Relaxed surfaces of Ti4GeN2 (Cmcm)

Miller indices refer to the conventional cell with roughly a = 3.2 Å, b = 10.2 Å, c = 10.7 Å. A slab's termination, or an adsorbate's site, needn't be the most stable one. Unless it was free, the lattice is the bulk crystal's, which may come from another functional.

A (001) slab (2 Ge, 4 N and 8 Ti atoms), relaxed in RPBE with the first 7 atoms held:
14
Lattice="3.2158 0 0 1.6079 5.1577 0 0 0 23.8698" pbc="T T F"
Ti 1.608 2.582 6.156
N 3.216 3.811 6.498
Ti 1.608 5.109 7.315
N 1.608 1.385 7.832
Ti 3.216 2.641 8.329
Ti 1.608 0.866 9.898
Ge 1.608 4.028 9.898
Ti 3.216 2.676 11.48
N 1.608 1.39 11.939
Ti 3.216 0.005 12.551
N 3.216 3.765 13.217
Ti 1.608 2.435 13.752
Ti 3.216 4.37 15.088
Ge 3.216 1.237 15.483

A (001) slab with H added as an adsorbate (6 Ge, 1 H, 12 N and 24 Ti atoms), relaxed in RPBE with the first 21 atoms held:
43
Lattice="4.8238 5.1577 0 -4.8238 5.1577 0 0 0 23.8698" pbc="T T F"
Ge 0 1.225 5.893
Ge -1.608 6.382 5.893
Ge 1.608 6.382 5.893
Ti -3.216 4.359 6.28
Ti 0 4.359 6.28
Ti 3.216 4.359 6.28
Ti -1.608 2.426 7.624
Ti 1.608 2.426 7.624
Ti 0 7.584 7.624
N -3.216 3.756 8.157
N 0 3.756 8.157
N 3.216 3.756 8.157
Ti 0 0 8.786
Ti -1.608 5.158 8.786
Ti 1.608 5.158 8.786
N -3.216 6.542 9.445
N 0 6.542 9.445
N 3.216 6.542 9.445
Ti 0 2.671 9.898
Ti -1.608 7.829 9.898
Ti 1.608 7.829 9.898
Ge -1.608 4.016 11.471
Ge 1.604 4.033 11.46
Ti -3.211 6.024 11.487
Ti -0.005 6.024 11.487
Ti 3.216 6.034 11.491
Ge 0.004 9.191 11.459
Ti -1.608 7.82 13.007
Ti 0.006 2.655 13.053
Ti 1.602 7.813 13.053
N -3.213 6.55 13.532
N -0.003 6.549 13.532
N 3.216 6.554 13.549
Ti -1.608 5.135 14.086
Ti 1.608 5.089 14.061
Ti -0.002 10.247 14.061
N 3.216 3.82 14.847
N -3.221 3.795 14.888
N 0.004 3.795 14.887
Ti -1.607 2.586 15.22
Ti 1.655 2.555 15.214
Ti -0.047 7.712 15.215
H -1.608 6.486 15.789

A (001) slab with H added as an adsorbate (6 Ge, 1 H, 12 N and 24 Ti atoms), relaxed in RPBE with the first 21 atoms held:
43
Lattice="4.8238 5.1577 0 -4.8238 5.1577 0 0 0 23.8698" pbc="T T F"
Ti -1.608 2.582 6.156
Ti 1.608 2.582 6.156
Ti 0 7.74 6.156
N -3.216 3.811 6.498
N 0 3.811 6.498
N 3.216 3.811 6.498
Ti -1.608 5.109 7.315
Ti 1.608 5.109 7.315
Ti 0 10.266 7.315
N -3.216 6.543 7.832
N 0 6.543 7.832
N 3.216 6.543 7.832
Ti 0 2.641 8.329
Ti -1.608 7.798 8.329
Ti 1.608 7.798 8.329
Ge -1.608 4.028 9.898
Ge 1.608 4.028 9.898
Ti -3.216 6.024 9.898
Ti 0 6.024 9.898
Ti 3.216 6.024 9.898
Ge 0 9.185 9.898
Ti 0.005 2.675 11.48
Ti -1.613 7.832 11.48
Ti 1.608 7.838 11.472
N -3.216 6.538 11.928
N -0.003 6.549 11.935
N 3.218 6.549 11.935
Ti 1.608 5.167 12.534
Ti -0.002 0.01 12.562
Ti -1.606 5.167 12.562
N -3.216 3.769 13.21
N 0.008 3.761 13.214
N 3.208 3.761 13.214
Ti -1.615 2.442 13.742
Ti 0.007 7.599 13.742
Ti 1.608 2.421 13.776
Ti -3.216 4.382 15.087
Ti 0.012 4.353 15.089
Ti 3.204 4.353 15.089
Ge -0.052 1.186 15.443
Ge -1.555 6.344 15.443
H 1.608 3.398 15.455
Ge 1.608 6.394 15.466
